Relaxed structures from a DFT study of these cases:
- an O vacancy with added N near the interface of amorphous Al2O3 on amorphous InGaZnO4
- an O vacancy near the interface of amorphous Al2O3 on amorphous InGaZnO4

They can include metastable forms and reference structures, such as a clean host or a free molecule. Learned potentials proposed many of the starting structures, and made any amorphous part.

A periodic cell (Al52Ga20In20NO157Zn20, charge +4, net moment 1 μB), relaxed in r2SCAN:
270
Lattice="11 0 0 0 11 0 0 0 25.6374" pbc="T T T"
O 7.568 9.476 0.215
O 0.298 9.91 0.212
Ga 8.309 3.682 0.293
In 2.588 3.931 0.489
Zn 6.935 0.258 0.599
O 5.679 7.186 0.622
Zn 3.582 0.518 0.655
Ga 5.717 5.297 1.022
O 9.002 5.272 0.998
In 9.421 9.07 0.979
In 10.957 6.128 1.105
In 3.585 7.479 1.084
O 1.413 7.702 1.138
O 5.907 3.214 1.163
O 3.871 5.339 1.388
Zn 10.962 2.924 1.635
O 0.433 0.99 1.723
O 3.173 2.172 1.672
O 9.063 2.628 1.664
O 3.283 9.877 1.678
Zn 1.417 9.61 1.831
O 0.928 4.508 2.155
O 5.797 0.259 2.298
Ga 5.672 2.091 2.529
O 9.592 7.517 2.472
O 8.8 10.543 2.45
O 6.401 5.632 2.803
Zn 8.411 5.773 2.796
Ga 10.348 0.345 3.017
O 4.257 7.731 3.116
Ga 2.821 2.06 3.449
Zn 8.743 2.864 3.546
O 0.325 9.736 3.47
In 4.136 9.92 3.557
Zn 4.891 4.773 3.798
O 0.967 6.74 3.777
O 7.034 1.993 3.858
O 4.569 2.747 3.887
Ga 10.618 7.98 3.934
In 7.325 10.838 3.924
Ga 1.28 4.897 3.964
O 9.258 4.586 4.193
Zn 2.796 7.15 4.247
O 1.528 3.024 4.252
In 5.984 7.378 4.291
O 2.858 0.495 4.458
O 10 1.427 4.463
O 3.151 5.219 4.558
O 5.877 9.508 4.571
O 7.871 7.085 5.027
O 2.82 8.902 5.091
Zn 1.38 10.179 5.072
Ga 5.881 2.642 5.427
O 6.162 4.466 5.377
Zn 0.172 2.887 5.607
O 10.506 8.223 5.734
O 8.248 10.185 5.745
O 0.83 4.913 5.929
In 8.212 5.166 5.862
O 5.004 6.936 6.142
In 9.576 0.586 6.435
O 7.086 1.594 6.366
In 2.802 4.148 6.409
Zn 2.991 1.029 6.495
O 4.325 2.475 6.548
Zn 0.248 6.6 6.664
In 8.587 8.269 6.677
O 0.524 10.746 6.703
In 3.77 8.388 6.862
O 1.621 2.441 7.047
O 9.829 2.633 7.006
O 4.298 10.553 7.149
Zn 5.588 5.522 7.368
O 9.379 6.348 7.381
In 6.514 10.889 7.452
O 1.647 7.776 7.577
O 7.351 4.579 7.707
Ga 0.677 9.347 7.891
O 7.037 8.918 7.962
In 7.947 2.633 8.146
O 3.997 4.562 8.077
O 8.468 0.516 8.355
Ga 4.416 2.741 8.514
In 0.224 2.893 8.636
O 6.071 1.893 8.77
O 10.04 9.071 8.759
O 4.064 8.469 8.927
Zn 8.51 5.51 8.991
Ga 3.812 10.444 8.987
O 3.305 1.305 9.167
O 1.907 9.945 9.214
O 5.918 6.211 9.334
O 9.3 3.656 9.543
Zn 2.28 7.799 9.583
In 6.09 8.257 9.67
O 1.609 3.752 9.922
O 10.796 1.308 10.001
O 5.446 10.405 9.958
Zn 1.576 0.594 10.111
In 9.317 10.841 10.118
Ga 9.965 7.856 10.222
O 4.564 3.425 10.401
Ga 4.746 5.271 10.371
O 8.425 6.854 10.375
O 0.586 7.054 10.367
Zn 6.021 1.331 10.547
O 3.238 6.412 10.694
Ga 2.899 2.937 11.078
O 7.957 1.05 11.332
In 1.294 5.356 11.29
In 9.428 2.82 11.497
O 9.756 9.278 11.453
O 2.299 1.334 11.742
O 3.113 9.149 11.8
Zn 4.592 10.349 11.883
Zn 7.606 5.992 12.003
Ga 4.15 7.456 12.006
O 5.74 8.513 11.986
O 5.387 5.827 12.142
O 5.373 1.001 12.334
O 10.783 4.271 12.251
O 7.963 4.132 12.423
O 2.68 4.194 12.414
O 10.264 1.342 12.868
Ga 7.054 0.804 13.002
Ga 1.117 1.254 13.128
Ga 9.765 8.75 13.229
O 8.281 7.532 13.274
Zn 3.921 5.139 13.422
Ga 2.15 8.99 13.375
O 3.209 7.185 13.552
O 0.496 8.038 13.593
Ga 6.67 8.342 13.629
Al 0.169 4.037 13.935
O 6.859 10.188 14.029
O 1.487 10.679 13.954
Al 8.041 3.806 14.132
O 7.742 2.005 14.217
O 1.072 2.598 14.366
O 1.081 5.438 14.43
O 9.589 9.917 14.605
In 9.633 1.035 14.893
O 9.65 3.799 14.865
O 7.381 5.266 14.981
O 3.146 9.181 15.033
O 4.84 1.307 15.125
Al 0.613 7.024 15.06
O 5.707 7.548 15.098
O 4.122 5.635 15.305
Al 3.719 7.503 15.331
N 5.8 1.191 15.737
Al 2.036 10.404 15.695
Al 5.829 5.689 15.787
Al 7.037 10.263 15.8
O 2.991 3.467 15.859
Al 2.201 5.076 15.922
O 10.045 7.303 15.851
Al 8.498 6.429 16.115
O 2.062 6.918 16.13
Al 1.444 2.495 16.164
O 7.918 8.564 16.165
O 2.318 0.989 16.316
Al 9.736 9.161 16.295
O 0.525 9.644 16.361
O 8.409 0.062 16.518
O 10.652 1.864 16.515
O 0.686 4.226 16.609
O 5.619 9.742 16.724
Al 9.918 3.548 16.754
O 5.678 4.279 16.944
Al 6.356 8.119 16.99
O 8.079 2.712 17.187
Al 4.042 3.662 17.238
O 8.937 5.044 17.159
O 6.9 6.429 17.181
O 4.235 7.66 17.276
Al 7.322 4.211 17.641
O 2.793 10.113 17.617
O 2.848 5.055 17.801
Al 4.296 9.362 17.849
Al 7.993 1.119 17.9
O 4.278 2.163 18.065
Al 1.046 9.565 18.07
Al 2.68 1.026 18.18
O 1.598 2.502 18.151
Al 2.807 6.854 18.186
O 10.161 9.093 18.419
Al 1.165 4.261 18.52
O 6.497 0.492 18.61
O 10.293 3.438 18.596
O 1.441 7.94 18.557
O 6.759 8.427 18.717
Al 10.947 1.765 18.796
O 0.197 5.726 18.8
O 0.927 0.154 18.857
O 9.383 0.845 18.924
Al 9.524 5.017 19.22
Al 7.294 6.755 19.195
Al 10.771 7.401 19.224
O 7.511 4.757 19.304
O 9.026 6.814 19.251
Al 5.169 1.502 19.497
O 4.604 9.329 19.616
Al 9.531 10.254 19.67
O 3.435 0.788 19.844
O 3.504 6.72 19.842
Al 6.418 9.926 19.825
O 1.907 4.233 20.262
O 5.987 6.357 20.324
O 6.063 2.794 20.437
O 0.525 1.857 20.524
O 8.041 10.1 20.499
Al 4.874 7.727 20.712
Al 1.019 0.136 20.768
Al 6.175 4.603 20.805
O 2.116 9.716 20.836
O 5.645 0.341 20.883
O 9.811 4.727 20.941
Al 2.977 5.469 20.976
O 0.134 7.454 20.956
Al 3.803 10.408 20.964
O 10.503 10.278 21.086
O 6.232 8.755 21.441
Al 1.365 3.026 21.457
O 4.397 4.556 21.587
Al 1.693 8.142 21.747
Al 6.649 1.655 21.825
Al 0.099 5.777 21.815
O 3.658 8.219 21.976
O 1.876 6.271 22.099
Al 7.622 9.592 22.149
O 8.311 2.333 22.229
O 7.23 4.851 22.286
Al 8.912 4.184 22.386
O 2.733 2.436 22.475
O 1.044 0.384 22.569
O 0.5 3.991 22.619
O 3.903 10.918 22.745
Al 4.162 3.38 22.906
Al 10.642 10.191 22.891
O 7.033 0.093 23.011
O 9.087 9.055 23.007
O 5.641 2.416 23.108
O 9.83 5.918 23.097
Al 2.509 0.844 23.304
O 0.793 8.791 23.261
O 5.051 6.413 23.576
Al 4.175 7.886 23.617
Al 6.609 5.746 23.693
Al 5.383 10.819 23.722
Al 8.752 1.709 23.845
Al 9.304 7.434 23.761
O 10.035 0.52 24.186
O 9.359 3.517 24.185
O 7.606 7.146 24.202
O 5.389 9.112 24.216
Al 0.138 3.95 24.312
O 4.076 3.48 24.68
O 2.874 8.048 24.776
O 2.184 0.554 24.97
Al 5.741 2.665 24.992
Al 1.086 8.374 24.997
O 6.699 4.58 25.068
O 5.22 0.816 25.202
O 7.54 1.949 25.155
O 1.053 5.165 25.181
O 10.301 7.648 25.22
Al 6.567 8.213 25.183
O 0.618 2.602 25.357
Al 0.474 0.757 25.483

A periodic cell (Al52Ga20In20NO157Zn20, charge +3), relaxed in r2SCAN:
270
Lattice="11 0 0 0 11 0 0 0 25.6374" pbc="T T T"
O 7.573 9.507 0.235
Ga 8.308 3.735 0.304
O 0.282 9.94 0.256
In 2.586 3.954 0.517
O 5.682 7.207 0.64
Zn 6.97 0.278 0.73
Zn 3.577 0.53 0.691
O 8.993 5.317 1.042
In 9.407 9.111 1.039
Ga 5.7 5.322 1.061
In 3.586 7.527 1.111
O 5.869 3.257 1.182
In 10.957 6.161 1.163
O 1.408 7.738 1.168
O 3.85 5.387 1.387
O 9.069 2.663 1.647
O 3.133 2.189 1.688
Zn 10.964 2.927 1.652
O 3.277 9.893 1.719
O 0.414 0.998 1.767
Zn 1.409 9.647 1.875
O 0.921 4.496 2.184
O 5.769 0.291 2.392
Ga 5.668 2.13 2.546
O 9.566 7.554 2.516
O 8.712 10.641 2.451
Zn 8.394 5.822 2.844
O 6.379 5.639 2.853
Ga 10.289 0.363 3.046
O 4.282 7.762 3.131
Ga 2.796 2.038 3.466
Zn 8.758 2.919 3.519
O 0.268 9.745 3.487
In 4.168 9.943 3.597
O 0.948 6.738 3.73
O 7.049 2.116 3.826
O 4.536 2.739 3.899
Zn 4.897 4.777 3.879
Ga 1.26 4.899 3.979
Ga 10.606 7.982 3.981
In 7.315 10.963 4.113
O 9.27 4.614 4.217
Zn 2.786 7.149 4.203
O 1.57 3.032 4.338
In 5.998 7.42 4.322
O 2.829 0.469 4.455
O 9.996 1.471 4.488
O 3.13 5.235 4.563
O 5.901 9.524 4.639
O 7.885 7.046 5.03
Zn 1.391 10.141 5.045
O 2.815 8.858 5.1
Ga 5.783 2.543 5.432
O 6.121 4.368 5.448
Zn 0.102 2.894 5.616
O 8.579 10.059 5.551
O 10.585 8.151 5.791
O 0.772 4.885 5.911
In 8.179 5.132 5.879
O 6.862 1.2 6.136
O 5.017 6.894 6.145
In 2.734 4.072 6.358
In 9.638 0.52 6.467
O 4.206 2.386 6.532
Zn 2.826 0.953 6.597
Zn 0.224 6.524 6.723
In 8.625 8.251 6.675
O 0.623 10.724 6.724
In 3.733 8.293 6.884
O 9.759 2.574 7.028
O 1.51 2.437 7.102
O 4.133 10.456 7.17
Zn 5.536 5.427 7.35
O 9.347 6.296 7.408
O 1.65 7.686 7.612
In 6.318 10.827 7.589
O 7.33 4.505 7.705
O 7.004 8.86 7.872
Ga 0.679 9.271 7.869
O 3.915 4.516 8.017
In 7.94 2.58 8.151
O 8.372 0.462 8.305
Ga 4.313 2.706 8.477
O 6.02 1.889 8.633
In 0.182 2.928 8.719
O 10.005 9.016 8.668
Zn 8.448 5.461 9.01
O 4.054 8.384 8.971
Ga 3.725 10.33 9.018
O 3.256 1.222 9.146
O 5.857 6.101 9.308
O 1.842 9.845 9.261
O 9.223 3.616 9.565
Zn 2.224 7.661 9.597
In 6.143 8.138 9.61
O 5.505 10.378 9.787
O 10.721 1.242 9.939
O 1.618 3.783 9.946
Zn 1.5 0.533 10.1
In 9.211 10.834 10.093
Ga 9.928 7.822 10.154
O 4.542 3.361 10.338
O 8.299 6.927 10.291
Zn 5.974 1.368 10.437
Ga 4.688 5.214 10.405
O 0.489 6.924 10.367
O 3.199 6.373 10.741
Ga 2.872 2.895 11.081
O 7.835 1.079 11.324
O 9.716 9.276 11.352
In 9.285 2.719 11.534
In 1.243 5.307 11.49
O 2.187 1.316 11.707
O 3.16 9.159 11.755
Zn 4.696 10.273 11.765
Zn 7.513 6.077 11.98
Ga 4.173 7.452 11.978
O 5.781 8.51 11.958
O 5.222 1.021 12.144
O 5.399 5.832 12.117
O 10.841 3.854 12.163
O 2.827 4.152 12.404
O 7.967 4.242 12.407
O 10.186 1.194 12.911
Ga 6.804 0.95 13.052
Ga 1.035 1.255 13.12
Ga 9.78 8.807 13.134
O 8.279 7.607 13.216
O 0.56 8.192 13.404
Ga 2.232 9.103 13.353
Zn 3.923 5.167 13.492
O 3.298 7.228 13.553
O 0.882 5.523 13.719
Ga 6.688 8.414 13.668
Al 0.129 3.978 13.894
O 6.76 10.242 14.046
O 1.537 10.735 13.988
O 7.795 2.124 14.134
Al 8.045 3.935 14.114
O 1.088 2.596 14.355
O 9.589 9.869 14.595
Al 0.704 6.936 14.655
N 5.74 1.355 14.839
In 9.543 0.982 14.929
O 9.632 3.886 14.856
O 5.058 2.351 15.033
O 7.417 5.39 14.994
O 3.183 9.228 15.044
O 5.798 7.631 15.18
O 4.189 5.678 15.361
Al 3.698 7.526 15.363
O 10.229 7.175 15.564
Al 2.054 10.433 15.729
Al 6.525 10.826 15.734
O 2.013 6.841 15.803
O 2.99 3.527 15.917
Al 5.87 5.777 15.872
Al 8.648 6.451 16.009
Al 9.909 8.931 16.086
Al 1.423 2.552 16.152
Al 2.337 5.131 16.204
O 2.32 1.043 16.318
O 8.248 8.226 16.322
O 8.086 0.214 16.378
O 0.683 4.308 16.396
O 0.537 9.652 16.398
O 10.625 1.908 16.495
Al 4.458 3.069 16.664
Al 9.933 3.624 16.732
O 5.618 9.749 16.743
O 5.784 4.192 16.83
Al 6.61 8.234 16.962
O 8.11 2.78 17.22
O 8.947 5.134 17.164
O 6.741 6.438 17.335
O 4.048 7.682 17.299
Al 7.36 4.295 17.648
O 2.801 10.156 17.638
Al 7.993 1.162 17.88
O 4.362 1.942 17.94
O 2.628 5.258 17.94
Al 4.287 9.337 17.865
O 1.596 2.581 18.139
Al 1.034 9.585 18.122
Al 2.668 1.046 18.188
Al 2.832 6.923 18.411
O 6.531 0.525 18.647
O 10.321 3.502 18.572
Al 1.186 4.339 18.632
O 1.446 7.961 18.604
O 10.241 9.097 18.575
O 6.816 8.523 18.72
O 9.409 0.836 18.85
Al 10.955 1.814 18.768
O 0.957 0.215 18.86
O 0.139 5.762 18.873
Al 7.266 6.803 19.177
O 7.524 4.752 19.339
Al 9.504 5.055 19.288
Al 10.749 7.44 19.308
O 8.992 6.843 19.364
Al 5.176 1.498 19.509
O 4.615 9.349 19.641
Al 9.533 10.288 19.701
Al 6.437 9.964 19.842
O 3.425 0.859 19.884
O 3.524 6.773 20.016
O 6 6.396 20.35
O 1.892 4.288 20.366
O 0.509 1.913 20.52
O 6.038 2.809 20.457
O 8.046 10.188 20.547
Al 1.021 0.195 20.779
Al 6.187 4.631 20.811
Al 4.907 7.765 20.807
O 5.637 0.353 20.908
O 2.108 9.764 20.858
O 9.827 4.72 20.997
O 0.163 7.468 21.03
Al 3.805 10.446 20.995
Al 2.989 5.49 21.1
O 10.5 10.354 21.121
Al 1.347 3.039 21.511
O 6.267 8.785 21.475
O 4.419 4.572 21.645
Al 6.642 1.675 21.843
Al 1.706 8.19 21.805
Al 0.119 5.792 21.878
O 3.671 8.333 22.033
O 1.897 6.318 22.21
Al 7.641 9.636 22.181
O 8.298 2.359 22.262
O 7.222 4.874 22.314
Al 8.9 4.207 22.426
O 2.732 2.463 22.511
O 1.045 0.455 22.584
O 0.514 4.019 22.681
O 3.916 10.969 22.787
Al 4.172 3.381 22.938
Al 10.647 10.244 22.917
O 7.044 0.13 23.049
O 9.102 9.089 23.034
O 5.639 2.407 23.147
O 9.828 5.946 23.139
Al 2.511 0.873 23.341
O 0.805 8.86 23.304
O 5.054 6.483 23.559
Al 6.599 5.785 23.712
Al 4.173 7.952 23.663
Al 9.306 7.467 23.796
Al 5.395 10.87 23.775
Al 8.722 1.718 23.879
O 10.03 0.551 24.213
O 9.349 3.542 24.215
O 7.603 7.181 24.22
O 5.391 9.16 24.264
Al 0.126 3.971 24.362
O 4.077 3.497 24.707
O 2.868 8.093 24.814
O 2.174 0.559 25.002
Al 5.738 2.676 25.034
Al 1.073 8.415 25.039
O 6.693 4.623 25.093
O 7.528 1.98 25.198
O 1.034 5.186 25.236
Al 6.573 8.244 25.211
O 5.23 0.837 25.272
O 10.295 7.683 25.259
O 0.62 2.614 25.383
Al 0.466 0.775 25.52

A periodic cell (Al52Ga20In20NO157Zn20, charge +2, net moment 1 μB), relaxed in r2SCAN:
270
Lattice="11 0 0 0 11 0 0 0 25.6374" pbc="T T T"
O 7.633 9.487 0.262
O 0.342 9.917 0.256
Ga 8.311 3.792 0.384
In 2.604 3.965 0.512
O 5.722 7.146 0.612
Zn 3.59 0.554 0.735
Zn 7.044 0.277 0.761
Ga 5.72 5.294 1.132
O 8.979 5.372 1.121
In 3.618 7.515 1.094
O 1.447 7.722 1.136
In 9.477 9.108 1.102
O 5.914 3.256 1.215
In 10.981 6.161 1.204
O 3.867 5.392 1.339
O 3.132 2.229 1.64
O 9.107 2.684 1.648
O 3.403 9.79 1.578
Zn 0.007 2.901 1.677
O 0.434 0.983 1.781
Zn 1.529 9.637 1.865
O 0.952 4.482 2.177
O 5.855 0.287 2.36
O 8.834 10.608 2.52
Ga 5.841 2.11 2.598
O 9.694 7.555 2.565
O 6.432 5.57 2.903
Zn 8.486 5.83 2.996
Ga 10.414 0.314 3.147
O 4.376 7.707 3.092
Ga 2.896 2.03 3.43
O 0.441 9.727 3.498
In 4.369 9.885 3.469
Zn 8.871 2.856 3.557
O 1.096 6.726 3.699
O 7.183 2.06 3.868
O 4.635 2.691 3.894
Zn 5.032 4.699 4.021
Ga 1.367 4.878 3.958
Ga 10.787 7.986 4.006
O 2.968 0.346 4.095
In 7.478 10.919 4.25
O 1.668 2.999 4.333
O 9.364 4.542 4.273
Zn 2.924 7.129 4.251
In 6.095 7.333 4.332
O 3.231 5.199 4.549
O 6.103 9.396 4.481
O 10.101 1.445 4.552
O 7.995 6.918 5.032
Zn 1.676 10.206 4.995
O 3.021 8.837 5.12
Ga 5.751 2.383 5.506
Zn 0.091 2.909 5.589
O 6.197 4.195 5.564
O 8.828 10.086 5.654
O 0.831 4.855 5.848
O 10.737 8.127 5.809
O 6.634 0.878 6.011
In 8.269 4.987 5.967
O 5.129 6.804 6.155
In 2.78 3.994 6.3
O 4.123 2.271 6.523
In 9.837 0.514 6.745
Zn 0.312 6.468 6.705
In 8.734 8.231 6.688
O 0.9 10.717 6.694
In 3.913 8.266 6.922
O 9.681 2.638 7.042
Zn 2.72 0.885 7.067
O 1.47 2.485 7.098
O 4.17 10.386 7.335
Zn 5.622 5.363 7.426
O 9.444 6.25 7.366
O 1.809 7.562 7.559
Ga 0.825 9.158 7.725
In 6.371 10.808 7.749
O 7.421 4.475 7.824
O 7.036 8.784 7.872
O 3.938 4.478 7.964
O 8.394 0.413 8.351
Ga 4.379 2.703 8.435
In 8.032 2.585 8.498
O 10.153 8.89 8.475
O 6.035 1.876 8.577
In 0.217 3.045 8.675
Zn 8.572 5.557 9
O 4.18 8.261 9.033
O 3.259 1.23 9.12
O 10.863 1.044 9.243
O 1.923 9.714 9.212
Ga 3.813 10.164 9.197
O 5.923 6.004 9.382
Zn 2.246 7.531 9.528
O 9.481 3.869 9.622
In 6.265 8.041 9.646
Zn 1.516 0.459 9.915
O 5.558 10.443 9.916
O 1.564 3.703 10.079
Ga 10.065 7.968 10.091
In 9.303 0.245 10.324
O 4.582 3.344 10.308
O 8.432 7.041 10.278
Zn 5.979 1.516 10.537
Ga 4.724 5.193 10.482
O 0.542 6.973 10.481
O 7.924 1.806 10.638
O 3.124 6.269 10.739
Ga 2.932 2.75 11.013
O 9.745 9.45 11.268
O 2.113 1.191 11.581
In 9.163 3.196 11.634
In 1.31 5.211 11.591
O 3.234 9.259 11.612
O 5.741 8.326 11.752
Zn 4.934 10.281 11.932
Zn 8.024 6.251 12.041
Ga 4.054 7.403 11.97
O 5.025 1.213 12.156
O 5.169 5.838 12.215
O 10.142 1.283 12.311
O 2.817 3.899 12.423
O 7.707 4.47 12.444
O 10.535 4.486 12.47
Ga 0.951 1.271 12.942
Ga 2.036 9.115 12.99
Ga 9.665 9.024 13.072
O 8.218 7.842 13.182
O 0.351 8.223 13.349
Zn 4.163 4.735 13.437
O 2.988 7.536 13.495
Ga 6.479 8.31 13.5
Ga 5.79 1.672 13.723
O 7.573 2.089 13.768
O 5.965 10.067 13.79
O 1.455 10.665 13.842
O 1.35 5.337 14.046
Al 7.433 3.97 14.127
O 0.575 2.492 14.236
O 5.543 3.524 14.34
Al 10.791 4.379 14.273
O 9.478 10.267 14.413
In 9.442 1.423 14.461
Al 0.632 6.897 14.496
O 9.167 3.646 14.843
O 10.076 6.163 14.827
O 5.451 7.693 14.931
O 7.212 5.591 15.002
O 3.356 9.42 15.183
N 5.028 0.947 15.32
O 4.041 5.657 15.313
Al 3.517 7.527 15.279
Al 5.02 10.07 15.27
Al 1.887 10.38 15.605
O 2.82 3.462 15.685
Al 2.143 5.139 15.827
Al 8.65 6.322 15.842
O 1.806 7.035 15.794
Al 4.561 3.53 15.895
Al 1.22 2.501 15.999
Al 5.758 6.146 15.992
O 0.377 4.174 16.125
Al 9.622 9.646 16.085
O 2.104 0.975 16.2
O 8.691 8.107 16.186
O 4.86 1.764 16.349
O 10.367 1.755 16.412
O 0.392 9.682 16.377
Al 9.661 3.441 16.695
O 8.219 10.458 16.838
O 5.615 9.588 16.853
O 5.657 4.473 16.953
O 8.734 5.015 17.113
Al 7.248 8.833 17.128
O 7.886 2.559 17.15
O 3.898 7.559 17.208
O 6.745 6.942 17.299
Al 7.23 4.112 17.647
O 2.381 5.191 17.66
O 2.732 10.088 17.655
Al 7.941 0.923 17.823
Al 4.21 9.163 17.861
Al 2.437 0.965 17.988
O 1.39 2.545 17.966
Al 0.943 9.522 18.117
Al 2.697 6.792 18.27
O 10.155 3.42 18.515
Al 1.113 4.278 18.549
O 1.374 7.894 18.601
O 6.485 0.499 18.728
O 10.224 9.094 18.746
Al 10.843 1.771 18.767
O 0.054 5.674 18.843
O 0.929 0.189 18.859
O 9.334 0.795 18.916
O 7.242 8.767 18.902
O 3.689 1.477 19.034
Al 7.272 6.947 19.055
O 7.482 4.565 19.323
Al 9.408 4.958 19.272
Al 10.683 7.378 19.288
O 8.954 6.737 19.36
Al 5.271 1.447 19.615
O 4.654 9.137 19.596
Al 9.389 10.256 19.804
O 3.513 6.653 19.878
Al 6.39 9.986 19.928
O 6.064 6.372 20.234
O 1.873 4.228 20.277
O 0.507 1.887 20.494
O 6.141 2.68 20.579
Al 4.916 7.632 20.708
Al 0.95 0.162 20.793
Al 6.253 4.586 20.764
O 7.932 10.452 20.761
O 5.282 0.2 20.897
O 2.154 9.818 20.861
O 9.827 4.648 20.99
Al 2.989 5.414 20.997
O 0.116 7.422 21.016
O 10.456 10.315 21.169
Al 3.888 10.054 21.276
Al 1.365 3.008 21.477
O 6.234 8.752 21.481
O 4.439 4.515 21.55
Al 0.114 5.743 21.836
Al 1.626 8.143 21.78
Al 6.745 1.672 22.001
O 3.704 8.306 21.971
O 1.916 6.289 22.11
O 7.239 4.86 22.297
Al 7.565 9.626 22.275
O 8.376 2.345 22.377
O 2.783 2.398 22.433
Al 8.918 4.217 22.457
O 1.02 0.448 22.592
O 0.57 4.001 22.674
Al 4.199 3.369 22.91
O 3.862 10.837 22.94
Al 10.617 10.241 22.965
O 6.897 0.109 23.063
O 9.839 5.936 23.108
O 9.064 9.087 23.075
O 5.675 2.441 23.19
O 0.79 8.832 23.284
Al 2.492 0.857 23.356
O 5.062 6.425 23.428
Al 4.209 7.89 23.643
Al 6.604 5.752 23.711
Al 9.317 7.448 23.808
Al 5.347 10.822 23.903
Al 8.849 1.815 24.011
O 7.612 7.148 24.212
O 10.053 0.542 24.273
O 9.39 3.604 24.27
O 5.431 9.086 24.283
Al 0.175 3.98 24.37
O 4.073 3.5 24.676
O 2.876 8.023 24.741
O 2.189 0.578 25.02
Al 1.095 8.38 25.036
Al 5.756 2.691 25.063
O 6.706 4.598 25.092
O 7.564 1.972 25.232
O 1.05 5.206 25.234
O 5.242 0.858 25.317
O 10.309 7.67 25.26
Al 6.637 8.215 25.257
O 0.626 2.607 25.377
Al 0.498 0.763 25.569
